Relaxed structures: In0.25Al0.5625Ga0.1875As/GaAs0.5625Sb0.4375 on GaAs(001)

Each layer is strained to the substrate's lattice, and an alloy is one quasirandom cell.

A superlattice of the two layers (Al12As39Ga29In7Sb9), relaxed in r2SCAN:
96
Lattice="7.9917 0 0 0 7.9917 0 0 0 35.7125" pbc="T T T"
In 7.98 7.966 0.627
Al 4.004 0.059 0.717
Ga 0.014 4.035 0.657
Al 3.981 3.956 0.741
As 1.979 4.076 2.124
As 6.012 4.083 2.11
As 2.07 7.919 2.173
As 5.92 7.921 2.2
Al 2.006 5.987 3.638
In 1.986 2.014 3.702
In 6.007 2.03 3.705
Ga 5.983 5.981 3.673
As 0.022 6.004 5.098
As 3.969 5.982 5.107
As 0.002 1.999 5.346
As 3.994 2.001 5.324
Al 3.976 4.045 6.61
Ga 0.019 4.059 6.634
Al 0.017 7.937 6.64
Al 3.975 7.937 6.62
As 5.975 4.111 7.988
As 5.987 7.878 8.003
As 2.019 4.015 8.08
As 2.001 7.98 8.099
Al 2.017 2.014 9.527
In 5.97 2.008 9.513
Al 2.015 5.985 9.52
Al 5.975 5.986 9.516
As 7.988 5.916 10.879
As 0.091 2.086 11.012
As 3.997 6 10.961
As 3.898 1.988 11.103
Al 3.987 4.046 12.438
Ga 0.003 4.052 12.444
In 0.019 7.948 12.487
Al 3.977 7.937 12.471
As 2.002 4.126 13.855
As 5.986 4.091 13.861
As 2.107 7.878 14.015
As 5.891 7.891 13.97
In 5.962 2.023 15.44
In 2.034 2.06 15.418
Al 2.009 5.944 15.47
Ga 5.977 5.964 15.459
As 3.989 5.932 16.926
As 0.002 5.959 16.89
As 0.012 2.021 17.011
As 3.988 2.03 17.104
Ga 0.064 7.971 18.312
Ga 7.981 4.004 18.415
Ga 3.922 7.936 18.356
Ga 4.011 4.028 18.489
As 1.975 4.004 19.847
As 1.975 7.979 19.816
As 6.022 3.991 19.909
Sb 6.008 7.97 19.884
Ga 1.937 5.996 21.242
Ga 1.99 1.994 21.265
Ga 5.996 2.065 21.421
Ga 6.097 5.896 21.406
As 0.052 2.006 22.774
As 3.938 2.013 22.777
As 0.077 5.977 22.806
Sb 3.959 5.982 22.853
Ga 0.08 0.006 24.202
Ga 0.098 3.983 24.222
Ga 3.902 0.125 24.319
Ga 3.886 3.874 24.341
As 1.953 0.038 25.777
Sb 6.026 0.047 25.801
As 1.953 3.952 25.786
Sb 6.024 3.952 25.807
Ga 1.986 5.982 27.149
Ga 1.911 2.006 27.264
Ga 5.984 6 27.362
Ga 6.124 1.994 27.485
As 0.088 2.021 28.891
Sb 3.953 1.999 28.879
Sb 0.057 5.983 28.887
Sb 3.921 5.982 28.887
Ga 0.115 0.115 30.375
Ga 3.867 0.003 30.496
Ga 0.035 3.894 30.453
Ga 3.978 3.981 30.529
Sb 6.026 0.038 31.916
As 6.015 3.932 31.889
As 1.988 3.95 31.935
As 1.949 0.052 31.977
Ga 6.095 5.875 33.333
Ga 1.916 5.976 33.291
Ga 2.008 2.028 33.464
Ga 5.972 2.09 33.505
As 0.018 5.888 34.793
Sb 3.994 5.988 34.835
As 0.002 2.113 34.876
As 3.985 2.023 34.966
